Relaxed structures from a DFT study of the aqueous cleavage of the Si-O bond of Si(CH3)3-OSiH3 (a cluster model of a low-k organosilicate) by HF; 3 further explicit waters

They can include metastable forms and fragments. Learned potentials proposed many of the starting structures.

The reactants' complex (3 C, 1 F, 19 H, 4 O and 2 Si atoms, singlet), relaxed in B3LYP-D4 in a continuum of water:
29
pbc="F F F"
C 1.227 -0.027 1.152
Si 1.226 0.57 -0.609
C 0.478 2.268 -0.758
C 2.928 0.504 -1.365
O 0.234 -0.489 -1.48
Si 0.234 -1.143 -2.999
F -1.485 -2.629 1.726
O -2.611 0.989 1.541
O -1.765 -0.619 3.616
O -2.045 -1.116 -0.042
H 0.217 0.02 1.588
H 1.892 0.606 1.764
H 1.586 -1.066 1.22
H 1.076 3.005 -0.195
H -0.548 2.283 -0.357
H 0.44 2.592 -1.811
H 2.912 0.812 -2.424
H 3.354 -0.511 -1.307
H 3.606 1.189 -0.828
H 1.396 -2.05 -3.169
H -1.025 -1.906 -3.151
H 0.302 -0.072 -4.023
H -2.316 0.522 2.361
H -1.972 1.708 1.415
H -1.712 -1.991 0.931
H -1.659 -1.424 3.065
H -2.453 -0.844 4.261
H -2.276 -0.278 0.447
H -1.241 -0.902 -0.569

The products' complex (3 C, 1 F, 19 H, 4 O and 2 Si atoms, singlet), relaxed in B3LYP-D4 in a continuum of water:
29
pbc="F F F"
C -2.046 0.443 0.548
Si -1.534 -1.181 -0.189
C 0.114 -1.769 0.429
C -2.856 -2.477 -0.065
O 2.113 1.523 0.686
Si 1.856 1.245 2.295
F -1.332 -0.896 -1.816
O 0.559 2.916 -0.953
O 0.687 0.877 -2.767
O 2.92 -0.061 -1.416
H -2.982 0.807 0.095
H -2.212 0.327 1.632
H -1.266 1.206 0.405
H 0.064 -1.952 1.516
H 0.413 -2.708 -0.063
H 0.894 -1.015 0.245
H -2.555 -3.404 -0.579
H -3.803 -2.125 -0.503
H -3.041 -2.721 0.995
H 0.437 0.91 2.567
H 2.225 2.433 3.108
H 2.724 0.105 2.669
H 1.487 2.099 0.157
H -0.353 3.043 -0.651
H 0.508 2.22 -1.659
H 1.492 0.472 -2.361
H -0.032 0.257 -2.55
H 2.821 -0.998 -1.188
H 2.698 0.426 -0.587

An intermediate (3 C, 1 F, 19 H, 4 O and 2 Si atoms, singlet), relaxed in B3LYP-D4 in a continuum of water:
29
pbc="F F F"
C -1.113 2.562 -0.249
Si -0.426 0.86 0.161
C -1.72 -0.497 0.421
C 1.442 0.777 0.461
O -0.166 0.314 -1.595
Si 0.155 1.043 -3.011
F -0.6 1.16 2.083
O 1.052 -2.695 1.281
O 0.666 -2.178 -1.148
O 0.415 -1.019 3.042
H -1.404 3.128 0.648
H -0.366 3.162 -0.798
H -1.998 2.472 -0.901
H -1.285 -1.397 0.881
H -2.182 -0.801 -0.531
H -2.511 -0.141 1.098
H 1.959 1.291 -0.365
H 1.803 -0.263 0.458
H 1.752 1.241 1.408
H 1.233 2.067 -2.897
H 0.602 0.022 -3.998
H -1.041 1.728 -3.575
H 0.864 -2.427 0.276
H 0.762 -1.957 1.981
H 0.002 -0.163 2.72
H -0.014 -2.777 -1.493
H 0.348 -1.252 -1.37
H 2.011 -2.835 1.376
H -0.238 -1.423 3.634
